Relaxed structures from a DFT study of Ga on As's site at the Ga core of the 90° Shockley partial in GaAs (F-43m)

They can include metastable forms and reference structures, such as a clean host or a free molecule. Learned potentials proposed many of the starting structures, and made any amorphous part.

The defect in the dipole's cell (As287Ga289), relaxed in r2SCAN:
576
Lattice="19.6274 -19.6999 0.0151 21.968 19.6999 -0.0305 0 0 16.0337" pbc="T T T"
As 20.426 -16.824 0.012
Ga 22.718 -15.992 0.016
As 15.68 -13.528 0.009
As 22.621 -13.537 0.01
Ga 18.004 -12.708 0.011
As 10.986 -10.249 0.027
As 17.971 -10.248 0.007
Ga 20.292 -9.434 0.006
As 20.328 -6.975 0.006
As 27.2 -6.995 -0.001
Ga 22.646 -6.154 0.003
Ga 29.503 -6.205 0.018
As 15.854 -3.678 0.001
As 22.77 -3.694 0
As 29.56 -3.747 0.011
As 8.492 -3.648 0.05
Ga 3.788 -2.863 0.018
Ga 18.208 -2.866 0.005
Ga 25.087 -2.865 -0.007
As 18.546 -0.422 0.003
Ga 1.093 0.416 0.028
As 35.443 2.829 0.002
As 21.146 2.871 -0.004
Ga 16.641 3.748 -0.002
Ga 23.474 3.707 -0.006
Ga 37.755 3.714 -0.013
As 30.601 6.107 0.031
As 16.709 6.184 0.005
As 23.58 6.163 -0.003
Ga 19 6.989 -0.003
Ga 25.908 6.976 0.002
Ga 32.938 6.958 -0.004
As 12.13 9.407 -0.013
As 19.017 9.436 0.002
As 25.94 9.437 -0.001
Ga 14.425 10.202 0.025
Ga 21.312 10.265 -0.006
Ga 28.263 10.261 0.015
As 21.27 12.719 -0.01
As 28.234 12.724 0.004
Ga 16.681 13.463 -0.01
Ga 23.569 13.549 -0.01
As 23.453 16.001 -0.017
Ga 18.841 16.8 -0.021
Ga 8.564 -6.086 0.053
As 3.429 -0.412 0.086
Ga 7.903 0.403 0.066
Ga 30.585 3.619 0.084
As 14.399 12.641 0.067
Ga 31.868 -3.018 0.213
Ga 13.892 0.615 0.263
As 32.424 -0.628 0.721
Ga 11.643 0.599 1.293
As 34.717 -0.615 1.741
Ga 12.184 -6.037 1.942
As 12.25 -3.561 1.85
As 28.791 -0.476 1.948
Ga 24.332 0.425 1.932
As 10.97 2.923 1.892
Ga 8.703 7.004 1.946
As 16.978 -16.813 2.012
Ga 19.285 -15.984 2.017
As 19.169 -13.532 2.013
As 26.044 -13.508 1.991
Ga 14.473 -12.738 2.014
Ga 21.476 -12.714 2.013
As 14.468 -10.256 2.006
As 21.44 -10.26 2.008
As 28.304 -10.264 1.989
Ga 30.612 -9.513 2.001
Ga 9.814 -9.383 2.032
Ga 16.805 -9.429 2.013
Ga 23.743 -9.438 2.007
As 30.602 -7.085 2.007
As 16.845 -6.963 2.017
As 23.771 -6.985 2.005
As 9.834 -6.897 2.014
Ga 19.183 -6.151 2.011
Ga 26.075 -6.179 2.001
As 5.018 -3.66 2.027
As 19.319 -3.692 2.019
As 26.169 -3.721 1.997
Ga 35.099 -3.035 2.006
Ga 21.653 -2.859 2.003
Ga 28.471 -2.935 2.012
Ga 14.694 -2.807 1.978
As 21.98 -0.41 1.984
Ga 17.504 0.411 2.03
Ga 39.263 0.434 1.974
As 4.236 2.871 2.001
As 17.718 2.868 2.003
As 24.639 2.873 1.986
Ga 34.154 3.576 2.006
Ga 20.019 3.698 2.003
Ga 27.009 3.671 1.997
Ga 6.492 3.751 1.966
Ga 13.211 3.814 1.968
As 27.087 6.14 1.999
As 34.102 6.077 1.992
As 13.268 6.234 2.001
As 20.126 6.153 2.002
Ga 29.434 6.946 2.04
Ga 15.571 6.98 2.009
Ga 22.432 6.988 2.002
As 15.576 9.416 2.025
As 22.466 9.446 2
As 29.461 9.434 2.014
Ga 17.864 10.238 2.007
Ga 24.779 10.276 2.002
As 17.823 12.686 2.006
As 24.751 12.735 1.995
Ga 20.105 13.524 1.995
Ga 27.065 13.582 2.008
As 19.99 15.977 1.985
Ga 22.267 16.817 1.983
As 21.944 19.274 1.99
Ga 32.885 -6.306 2.114
Ga 7.349 -2.793 2.078
As 15.214 -0.397 2.059
Ga 4.642 0.421 2.069
As 31.708 2.773 2.136
As 32.849 -3.874 2.237
As 7.026 -0.339 2.21
Ga 31.033 0.396 2.452
As 11.755 -0.358 3.633
Ga 11.202 -2.748 3.912
As 38.064 -0.428 3.914
Ga 27.648 0.405 3.902
Ga 35.685 0.416 3.878
Ga 9.86 3.791 3.924
As 9.845 6.224 3.942
As 20.437 -16.823 4.019
Ga 22.732 -15.998 4.024
As 15.674 -13.538 4.014
As 22.618 -13.547 4.016
Ga 18 -12.717 4.015
Ga 24.91 -12.727 4.011
As 10.985 -10.263 4.021
As 17.972 -10.258 4.012
As 24.865 -10.28 4.009
Ga 27.16 -9.484 3.998
Ga 13.307 -9.381 4.003
Ga 20.293 -9.441 4.012
As 20.331 -6.984 4.01
As 27.158 -7.049 4.005
As 13.328 -6.894 3.98
Ga 29.465 -6.338 4.011
Ga 22.645 -6.157 4.007
Ga 15.687 -6.104 4.019
Ga 8.673 -5.99 4.02
As 29.459 -3.922 4
As 36.225 -3.769 4.03
As 22.77 -3.701 4.002
As 15.788 -3.64 4.028
As 8.707 -3.488 4.028
Ga 3.774 -2.877 4.017
Ga 25.081 -2.878 3.998
Ga 18.17 -2.848 4.016
As 3.437 -0.422 4.023
As 25.352 -0.424 3.972
Ga 1.121 0.421 3.997
Ga 14.055 0.394 4.046
Ga 20.878 0.42 4.021
As 28.15 2.829 4.023
As 14.286 2.868 3.956
As 21.157 2.872 4.002
As 35.412 2.86 3.995
As 7.574 2.993 3.994
Ga 16.58 3.681 4.001
Ga 23.487 3.703 3.994
Ga 37.751 3.703 3.978
As 16.679 6.136 4.011
As 23.595 6.165 3.999
Ga 32.94 6.945 4.005
Ga 12.134 7.011 4.003
Ga 18.977 6.959 4.005
Ga 25.923 6.99 4
As 12.125 9.439 4.009
As 19.005 9.412 4.006
As 25.966 9.46 3.999
Ga 14.433 10.19 4.037
Ga 21.301 10.251 4.003
Ga 28.295 10.308 4.007
As 21.261 12.706 3.998
As 28.305 12.791 3.995
Ga 16.679 13.48 4.017
Ga 23.559 13.536 3.994
As 23.443 15.989 3.986
Ga 18.836 16.819 3.979
As 18.53 -0.405 4.073
Ga 30.569 3.612 4.131
As 30.596 6.098 4.07
As 14.416 12.62 4.077
Ga 31.667 -3.046 4.242
Ga 8.065 0.603 4.296
As 31.155 -0.64 4.769
Ga 10.304 0.59 5.336
As 28.852 -0.624 5.762
As 34.772 -0.479 5.928
Ga 39.242 0.421 5.927
As 10.941 2.915 5.908
As 16.956 -16.822 6.016
Ga 19.271 -15.996 6.021
As 19.16 -13.541 6.022
As 26.043 -13.512 6.028
Ga 14.509 -12.697 6.019
Ga 21.47 -12.725 6.022
As 21.432 -10.269 6.019
As 28.307 -10.267 6.002
As 14.486 -10.229 6.004
Ga 30.607 -9.489 6.03
Ga 9.816 -9.392 6.017
Ga 16.82 -9.42 6.014
Ga 23.734 -9.448 6.012
As 30.6 -7.058 6.038
As 16.859 -6.962 6.007
As 23.757 -6.998 6.013
As 9.836 -6.908 6.013
Ga 19.194 -6.15 6.012
Ga 26.061 -6.208 6.011
Ga 12.181 -6.04 6.003
As 26.13 -3.76 6.011
As 4.992 -3.694 6.01
As 19.33 -3.696 6.005
As 12.238 -3.558 6.006
Ga 28.426 -3.029 5.986
Ga 21.663 -2.865 6.006
Ga 35.072 -2.944 6.018
Ga 7.306 -2.815 5.991
As 21.996 -0.418 6.015
Ga 24.311 0.437 5.996
As 4.233 2.873 6.017
As 17.699 2.865 6.01
As 24.622 2.883 6.007
Ga 6.501 3.746 6.026
Ga 13.231 3.708 5.971
Ga 20.014 3.686 6.003
Ga 26.976 3.699 6
Ga 34.233 3.691 6.037
As 20.121 6.146 6.008
As 13.254 6.158 5.99
As 27.076 6.16 6.011
As 34.155 6.154 6.007
Ga 8.707 6.993 5.963
Ga 15.551 6.954 6.017
Ga 22.43 6.976 6.002
Ga 29.418 6.973 6.044
As 15.569 9.397 6.037
As 22.463 9.434 6.004
As 29.455 9.45 6.016
Ga 17.861 10.218 6.01
Ga 24.775 10.26 6
As 17.83 12.665 6.009
As 24.74 12.717 5.995
Ga 20.105 13.529 5.999
Ga 27.052 13.556 5.983
As 19.99 15.987 5.986
Ga 22.269 16.827 5.984
As 21.964 19.287 5.965
Ga 32.894 -6.294 6.092
Ga 14.652 -2.78 6.055
As 6.748 -0.407 6.103
Ga 4.467 0.409 6.061
Ga 17.331 0.419 6.069
As 32.862 -3.859 6.172
As 14.939 -0.33 6.194
As 31.906 2.825 6.15
Ga 32.547 0.442 6.46
As 10.203 -0.395 7.652
Ga 10.822 -2.785 7.922
As 25.51 -0.422 7.937
Ga 27.9 0.416 7.896
Ga 35.926 0.391 7.883
Ga 9.87 3.762 7.926
As 20.428 -16.826 8.028
Ga 22.722 -15.999 8.03
As 15.68 -13.528 8.026
As 22.622 -13.542 8.025
Ga 18.003 -12.708 8.028
Ga 24.907 -12.688 8.021
As 10.989 -10.256 8.02
As 17.971 -10.248 8.024
As 24.878 -10.243 8.018
Ga 13.322 -9.404 8.014
Ga 20.292 -9.433 8.022
Ga 27.182 -9.445 8.006
As 20.328 -6.975 8.021
As 27.201 -6.996 8.017
As 13.357 -6.931 7.99
Ga 22.645 -6.154 8.019
Ga 29.503 -6.206 8.035
Ga 8.568 -6.098 7.979
Ga 15.713 -6.13 8.014
As 36.221 -3.795 8.004
As 8.499 -3.662 7.984
As 15.854 -3.678 8.005
As 22.77 -3.693 8.017
As 29.56 -3.747 8.029
Ga 3.783 -2.867 8.02
Ga 18.208 -2.866 8.012
Ga 25.087 -2.865 8.009
As 18.547 -0.422 8.013
As 38.22 -0.435 7.966
Ga 1.098 0.415 8.037
Ga 20.863 0.422 7.997
As 35.443 2.829 8.02
As 7.629 2.862 8.007
As 21.146 2.871 8.011
As 28.186 2.856 7.981
As 14.365 3 8.005
Ga 23.474 3.707 8.008
Ga 37.755 3.713 8.004
Ga 16.645 3.75 8.015
As 30.601 6.106 8.043
As 9.837 6.197 7.963
As 16.71 6.185 8.021
As 23.58 6.162 8.012
Ga 12.135 6.973 7.992
Ga 19.001 6.99 8.013
Ga 25.907 6.975 8.015
Ga 32.939 6.953 8.013
As 12.129 9.405 8.003
As 19.017 9.436 8.018
As 25.94 9.435 8.01
Ga 14.424 10.201 8.042
Ga 21.311 10.264 8.007
Ga 28.263 10.258 8.015
As 21.268 12.718 8.004
As 28.234 12.72 7.994
Ga 16.681 13.463 8.007
Ga 23.567 13.546 7.997
As 23.449 15.999 7.986
Ga 18.841 16.8 7.996
As 3.435 -0.416 8.097
Ga 7.908 0.374 8.093
Ga 30.585 3.618 8.1
As 14.398 12.64 8.084
Ga 31.868 -3.018 8.232
Ga 13.898 0.617 8.284
As 32.425 -0.628 8.74
Ga 11.658 0.61 9.324
As 34.718 -0.616 9.759
As 12.276 -3.527 9.882
Ga 24.331 0.425 9.948
As 10.977 2.931 9.909
As 16.979 -16.814 10.028
Ga 19.286 -15.985 10.033
As 19.17 -13.533 10.029
As 26.046 -13.518 10.009
Ga 14.475 -12.74 10.032
Ga 21.477 -12.715 10.026
As 14.47 -10.257 10.024
As 21.44 -10.26 10.023
As 28.304 -10.266 10.006
Ga 30.612 -9.515 10.018
Ga 9.822 -9.421 10.028
Ga 16.807 -9.428 10.031
Ga 23.743 -9.437 10.024
As 30.602 -7.086 10.024
As 16.847 -6.96 10.032
As 23.77 -6.984 10.022
As 9.857 -6.897 9.964
Ga 26.074 -6.178 10.017
Ga 19.185 -6.149 10.027
Ga 12.226 -5.999 9.97
As 4.998 -3.661 10.019
As 19.315 -3.689 10.032
As 26.168 -3.72 10.014
Ga 35.1 -3.036 10.024
Ga 21.65 -2.858 10.018
Ga 28.47 -2.935 10.029
Ga 14.707 -2.801 9.983
As 28.79 -0.476 9.965
As 21.979 -0.409 9.999
Ga 17.515 0.413 10.043
Ga 39.268 0.432 9.989
As 4.235 2.87 10.02
As 17.723 2.871 10.02
As 24.638 2.872 10.002
Ga 34.154 3.575 10.025
Ga 6.495 3.737 9.986
Ga 20.023 3.699 10.018
Ga 27.009 3.667 10.012
Ga 13.219 3.819 9.984
As 27.085 6.138 10.014
As 34.102 6.077 10.01
As 13.27 6.238 10.018
As 20.127 6.154 10.018
Ga 8.702 7.001 9.964
Ga 15.574 6.984 10.026
Ga 22.432 6.986 10.016
As 15.578 9.419 10.041
As 22.462 9.443 10.015
As 29.456 9.43 10.023
Ga 17.866 10.24 10.023
Ga 24.773 10.27 10.008
As 17.825 12.688 10.023
As 24.741 12.728 10.007
Ga 20.108 13.526 10.011
Ga 27.044 13.59 9.969
As 19.997 15.979 10
Ga 22.277 16.818 9.997
As 21.952 19.275 10.004
Ga 32.886 -6.306 10.131
Ga 7.354 -2.904 10.073
As 15.231 -0.391 10.073
Ga 4.643 0.417 10.086
Ga 29.434 6.937 10.054
As 7.006 -0.39 10.218
As 31.708 2.772 10.153
As 32.85 -3.874 10.255
Ga 31.033 0.396 10.47
As 11.821 -0.32 11.654
Ga 11.184 -2.688 11.93
As 38.069 -0.428 11.931
Ga 27.647 0.404 11.92
Ga 35.689 0.416 11.895
Ga 9.86 3.786 11.942
As 20.436 -16.825 12.036
Ga 22.727 -15.992 12.037
As 15.677 -13.54 12.031
As 22.617 -13.542 12.031
Ga 18.002 -12.716 12.031
Ga 24.912 -12.728 12.025
As 10.986 -10.256 12.04
As 17.974 -10.258 12.029
As 24.865 -10.281 12.025
Ga 27.16 -9.484 12.015
Ga 13.314 -9.382 12.02
Ga 20.294 -9.44 12.028
As 20.331 -6.983 12.026
As 27.157 -7.049 12.022
As 13.341 -6.894 11.997
Ga 8.629 -6.523 12.017
Ga 29.465 -6.338 12.028
Ga 22.644 -6.155 12.024
Ga 15.7 -6.094 12.036
As 29.459 -3.922 12.017
As 36.23 -3.769 12.048
As 22.765 -3.699 12.019
As 15.79 -3.631 12.045
Ga 3.788 -2.876 12.041
Ga 25.078 -2.877 12.015
Ga 18.171 -2.846 12.033
As 3.441 -0.418 12.046
As 25.35 -0.423 11.989
Ga 1.126 0.419 12.014
Ga 20.879 0.42 12.039
As 28.149 2.829 12.041
As 14.304 2.891 11.974
As 21.157 2.871 12.019
As 35.414 2.859 12.012
As 7.579 2.971 12.011
Ga 16.594 3.695 12.019
Ga 23.486 3.699 12.012
Ga 37.753 3.701 11.995
As 16.686 6.147 12.028
As 9.844 6.22 11.959
As 23.589 6.16 12.016
Ga 32.94 6.943 12.023
Ga 12.133 7.009 12.02
Ga 18.982 6.966 12.022
Ga 25.918 6.973 12.017
As 12.125 9.438 12.026
As 19.009 9.417 12.023
As 25.939 9.443 12.015
Ga 28.269 10.249 12.024
Ga 21.303 10.254 12.021
As 21.265 12.709 12.016
As 28.208 12.756 12.01
Ga 16.681 13.48 12.035
Ga 23.563 13.543 12.012
As 23.452 15.994 12.003
Ga 18.843 16.819 11.996
Ga 8.749 -3.004 12.061
As 18.534 -0.403 12.09
Ga 14.094 0.428 12.062
Ga 30.569 3.61 12.148
As 30.595 6.099 12.087
Ga 14.433 10.189 12.054
As 14.417 12.619 12.095
Ga 31.667 -3.046 12.258
Ga 8.042 0.565 12.306
As 31.154 -0.641 12.785
Ga 10.31 0.57 13.331
As 28.852 -0.623 13.779
As 34.773 -0.479 13.943
Ga 39.245 0.42 13.945
As 10.938 2.906 13.924
As 16.956 -16.823 14.033
Ga 19.271 -15.996 14.038
As 19.16 -13.541 14.039
As 26.044 -13.513 14.042
Ga 14.511 -12.698 14.035
Ga 21.47 -12.724 14.038
As 21.432 -10.268 14.035
As 28.307 -10.266 14.018
As 14.488 -10.23 14.021
Ga 30.607 -9.489 14.046
Ga 16.822 -9.419 14.031
Ga 23.735 -9.448 14.027
As 16.861 -6.96 14.027
As 23.756 -6.997 14.03
Ga 26.06 -6.207 14.027
Ga 19.195 -6.149 14.03
Ga 12.22 -6.003 14.008
As 26.129 -3.76 14.027
As 19.326 -3.694 14.025
As 12.264 -3.53 14.012
Ga 28.425 -3.029 14.002
Ga 21.659 -2.864 14.026
Ga 35.073 -2.944 14.034
Ga 7.325 -2.814 14.029
As 21.994 -0.417 14.034
Ga 24.31 0.437 14.014
As 4.224 2.892 14.034
As 17.703 2.867 14.028
As 24.622 2.883 14.025
Ga 6.501 3.743 14.036
Ga 13.226 3.707 13.987
Ga 20.017 3.688 14.022
Ga 26.976 3.697 14.018
As 20.123 6.148 14.025
As 13.254 6.158 14.008
As 27.075 6.159 14.03
As 34.155 6.156 14.026
Ga 8.708 6.994 13.98
Ga 15.551 6.955 14.034
Ga 22.431 6.977 14.022
As 22.462 9.435 14.023
As 29.45 9.45 14.041
Ga 17.862 10.219 14.028
Ga 24.774 10.262 14.027
As 17.832 12.666 14.026
As 24.74 12.721 14.016
Ga 20.108 13.531 14.018
As 19.997 15.988 14.005
Ga 22.279 16.828 14.006
As 21.968 19.288 13.984
Ga 9.819 -9.412 14.052
As 30.6 -7.058 14.055
As 9.848 -6.882 14.085
Ga 32.894 -6.294 14.108
As 4.997 -3.671 14.053
Ga 14.663 -2.776 14.085
As 6.718 -0.385 14.141
Ga 4.455 0.435 14.09
Ga 17.338 0.421 14.09
Ga 34.233 3.691 14.053
Ga 29.419 6.967 14.065
As 15.57 9.398 14.055
Ga 27.043 13.582 14.054
As 32.863 -3.86 14.188
As 14.953 -0.325 14.213
As 31.907 2.825 14.167
Ga 32.547 0.442 14.475
As 10.19 -0.398 15.651
Ga 10.815 -2.787 15.922
Ga 27.9 0.416 15.914
Ga 35.926 0.391 15.899
Ga 9.875 3.768 15.94
Ga 24.907 -12.686 16.033
As 24.878 -10.241 16.033
Ga 13.321 -9.404 16.027
Ga 27.182 -9.444 16.022
As 13.356 -6.932 16.003
Ga 15.711 -6.13 16.033
As 36.221 -3.795 16.02
As 25.511 -0.422 15.955
As 38.22 -0.435 15.983
Ga 20.862 0.422 16.019
As 7.63 2.883 16.024
As 28.186 2.857 16
As 14.36 2.999 16.023
As 9.84 6.202 15.979
Ga 12.137 6.976 16.009
